Relaxed crystal structures

CoPN2 (Fdd2), relaxed in r2SCAN:
{"group": "Fdd2", "cell": {"a": 6.203, "b": 6.378, "c": 7.662}, "sites": [["Co", "8a", 0, 0, 0], ["P", "8a", 0, 0, 0.4825], ["N", "16b", 0.0378, 0.2085, 0.6057]]}

Co2SiPN4 (I-4), relaxed in r2SCAN:
{"group": "I-4", "cell": {"a": 4.437, "c": 7.946}, "sites": [["P", "2a", 0, 0, 0], ["Si", "2c", 0, 0.5, 0.25], ["Co", "2b", 0, 0, 0.5], ["Co", "2d", 0, 0.5, 0.75], ["N", "8g", 0.1829, 0.2393, 0.1215]]}

Co2Mn2Si3PN8 (P-4), relaxed in r2SCAN:
{"group": "P-4", "cell": {"a": 4.496, "c": 8.06}, "sites": [["P", "1a", 0, 0, 0], ["Si", "1d", 0.5, 0.5, 0.5], ["Si", "2g", 0, 0.5, 0.2474], ["Mn", "1b", 0, 0, 0.5], ["Mn", "1c", 0.5, 0.5, 0], ["Co", "2g", 0, 0.5, 0.7454], ["N", "4h", 0.1801, 0.2383, 0.1197], ["N", "4h", 0.6872, 0.7478, 0.6291]]}

Co4Mn4Si7PN16 (P-4), relaxed in r2SCAN:
{"group": "P-4", "cell": {"a": 6.339, "c": 8.159}, "sites": [["P", "1a", 0, 0, 0], ["Si", "1c", 0.5, 0.5, 0], ["Si", "2g", 0, 0.5, 0.502], ["Si", "4h", 0.2464, 0.2525, 0.2488], ["Mn", "1b", 0, 0, 0.5], ["Mn", "1d", 0.5, 0.5, 0.5], ["Mn", "2g", 0, 0.5, -0.0006], ["Co", "4h", 0.2516, 0.2495, 0.7479], ["N", "4h", 0.2088, 0.0289, 0.1208], ["N", "4h", 0.7204, 0.5281, 0.1251], ["N", "4h", 0.7191, 0.0276, 0.6255], ["N", "4h", 0.2177, 0.5301, 0.6302]]}

Co4Mn4Al3SiP4N16 (P-4), relaxed in r2SCAN:
{"group": "P-4", "cell": {"a": 6.313, "c": 8.312}, "sites": [["Si", "1a", 0, 0, 0], ["Al", "1c", 0.5, 0.5, 0], ["Al", "2g", 0, 0.5, 0.5022], ["P", "4h", 0.2445, 0.253, 0.2479], ["Mn", "1b", 0, 0, 0.5], ["Mn", "1d", 0.5, 0.5, 0.5], ["Mn", "2g", 0, 0.5, -0.0034], ["Co", "4h", 0.2506, 0.2505, 0.7492], ["N", "4h", 0.2184, 0.0393, 0.1273], ["N", "4h", 0.7345, 0.5365, 0.1332], ["N", "4h", 0.7318, 0.0355, 0.635], ["N", "4h", 0.2296, 0.5409, 0.6403]]}

Co4Mn4Si7PN16 (P1), relaxed in r2SCAN:
{"group": "P1", "cell": {"a": 7.215, "b": 7.213, "c": 6.378, "alpha": 90.08, "beta": 89.84, "gamma": 88.25}, "sites": [["Mn", "1a", 0.4088, 0.4188, 0.623], ["Mn", "1a", 0.9094, 0.9201, 0.6225], ["Mn", "1a", 0.3295, 0.8446, 0.1223], ["Mn", "1a", 0.8342, 0.3417, 0.1221], ["Co", "1a", 0.5812, 0.0925, 0.3741], ["Co", "1a", 0.0818, 0.5969, 0.3719], ["Co", "1a", 0.154, 0.1679, 0.8706], ["Co", "1a", 0.6573, 0.671, 0.8699], ["P", "1a", 0.4045, 0.4135, 0.1208], ["Si", "1a", 0.9045, 0.9146, 0.1212], ["Si", "1a", 0.3373, 0.8451, 0.6221], ["Si", "1a", 0.8399, 0.3468, 0.6203], ["Si", "1a", 0.5822, 0.0946, 0.8695], ["Si", "1a", 0.0849, 0.5946, 0.8747], ["Si", "1a", 0.1593, 0.1653, 0.3683], ["Si", "1a", 0.6576, 0.6635, 0.3728], ["N", "1a", 0.5601, 0.2396, 0.0925], ["N", "1a", 0.0681, 0.7335, 0.094], ["N", "1a", 0.0229, 0.1856, 0.5898], ["N", "1a", 0.5184, 0.6812, 0.5926], ["N", "1a", 0.2706, 0.4305, 0.9132], ["N", "1a", 0.7626, 0.9324, 0.9042], ["N", "1a", 0.3245, 0.9871, 0.4028], ["N", "1a", 0.8229, 0.4866, 0.4014], ["N", "1a", 0.6324, 0.2287, 0.6493], ["N", "1a", 0.1326, 0.7249, 0.6517], ["N", "1a", 0.0233, 0.1197, 0.1514], ["N", "1a", 0.5178, 0.6103, 0.1507], ["N", "1a", 0.2755, 0.3752, 0.3307], ["N", "1a", 0.7648, 0.8734, 0.3382], ["N", "1a", 0.3772, 0.9809, 0.8408], ["N", "1a", 0.8791, 0.481, 0.8415]]}

LiCo4Mn5Si10N20 (I-4), relaxed in r2SCAN:
{"group": "I-4", "cell": {"a": 9.997, "c": 8.193}, "sites": [["Li", "2a", 0, 0, 0], ["Co", "8g", 0.3996, 0.8, -0.001], ["Mn", "8g", 0.1006, 0.2009, 0.2522], ["Mn", "2d", 0, 0.5, 0.75], ["Si", "2b", 0, 0, 0.5], ["Si", "8g", 0.4001, 0.7984, 0.4983], ["Si", "8g", 0.097, 0.2002, 0.7516], ["Si", "2c", 0, 0.5, 0.25], ["N", "8g", 0.1742, 0.0403, 0.1268], ["N", "8g", 0.5707, 0.8372, 0.122], ["N", "8g", 0.9724, 0.638, 0.1243], ["N", "8g", 0.3724, 0.4374, 0.1245], ["N", "8g", 0.7723, 0.2361, 0.1234]]}

LiCo4Mn5Al5P5N20 (I-4), relaxed in r2SCAN:
{"group": "I-4", "cell": {"a": 9.995, "c": 8.29}, "sites": [["Li", "2a", 0, 0, 0], ["Co", "8g", 0.4, 0.8001, -0.0004], ["Mn", "8g", 0.1006, 0.2007, 0.2538], ["Mn", "2d", 0, 0.5, 0.75], ["Al", "2b", 0, 0, 0.5], ["Al", "8g", 0.4004, 0.7975, 0.499], ["P", "8g", 0.0965, 0.2001, 0.7512], ["P", "2c", 0, 0.5, 0.25], ["N", "8g", 0.1666, 0.032, 0.1362], ["N", "8g", 0.5654, 0.8297, 0.1307], ["N", "8g", 0.9656, 0.63, 0.1336], ["N", "8g", 0.3655, 0.429, 0.133], ["N", "8g", 0.7655, 0.2273, 0.1326]]}

LiCo5Mn6Si12N24 (P1), relaxed in r2SCAN:
{"group": "P1", "cell": {"a": 7.228, "b": 11.304, "c": 6.35, "alpha": 90.05, "beta": 90.05, "gamma": 106.37}, "sites": [["Li", "1a", 0.6063, 0.0587, 0.3708], ["Co", "1a", 0.277, 0.3907, 0.3743], ["Co", "1a", 0.9391, 0.7287, 0.3726], ["Co", "1a", 0.2176, 0.1129, 0.8745], ["Co", "1a", 0.8842, 0.4457, 0.8759], ["Co", "1a", 0.5497, 0.781, 0.8719], ["Mn", "1a", 0.5503, 0.2775, 0.6242], ["Mn", "1a", 0.2169, 0.6131, 0.6233], ["Mn", "1a", 0.8801, 0.9495, 0.6237], ["Mn", "1a", 0.2788, 0.8942, 0.119], ["Mn", "1a", 0.9455, 0.2277, 0.1215], ["Mn", "1a", 0.6097, 0.5593, 0.1233], ["Si", "1a", 0.5464, 0.2725, 0.1233], ["Si", "1a", 0.21, 0.6089, 0.1231], ["Si", "1a", 0.8765, 0.9416, 0.1249], ["Si", "1a", 0.2843, 0.897, 0.6184], ["Si", "1a", 0.9496, 0.2282, 0.6222], ["Si", "1a", 0.6178, 0.5613, 0.6231], ["Si", "1a", 0.6174, 0.0634, 0.8721], ["Si", "1a", 0.2821, 0.3939, 0.8732], ["Si", "1a", 0.9473, 0.7278, 0.8718], ["Si", "1a", 0.2152, 0.1083, 0.3722], ["Si", "1a", 0.8808, 0.4438, 0.3731], ["Si", "1a", 0.5484, 0.7778, 0.3724], ["N", "1a", 0.6498, 0.1544, 0.0926], ["N", "1a", 0.3117, 0.4865, 0.0967], ["N", "1a", 0.9802, 0.8199, 0.0938], ["N", "1a", 0.082, 0.1211, 0.5959], ["N", "1a", 0.7472, 0.4529, 0.597], ["N", "1a", 0.4115, 0.7865, 0.5945], ["N", "1a", 0.4066, 0.2835, 0.9042], ["N", "1a", 0.0721, 0.617, 0.9026], ["N", "1a", 0.739, 0.9496, 0.9037], ["N", "1a", 0.3122, 0.987, 0.3993], ["N", "1a", 0.987, 0.324, 0.4028], ["N", "1a", 0.6503, 0.6552, 0.4033], ["N", "1a", 0.709, 0.1503, 0.6509], ["N", "1a", 0.3733, 0.4833, 0.6502], ["N", "1a", 0.0371, 0.8181, 0.6494], ["N", "1a", 0.063, 0.0796, 0.1487], ["N", "1a", 0.7298, 0.4125, 0.1508], ["N", "1a", 0.3975, 0.7458, 0.1486], ["N", "1a", 0.3949, 0.2477, 0.3429], ["N", "1a", 0.059, 0.5834, 0.3425], ["N", "1a", 0.731, 0.9122, 0.3439], ["N", "1a", 0.3712, 0.9876, 0.8395], ["N", "1a", 0.038, 0.3216, 0.8405], ["N", "1a", 0.7024, 0.6536, 0.8421]]}
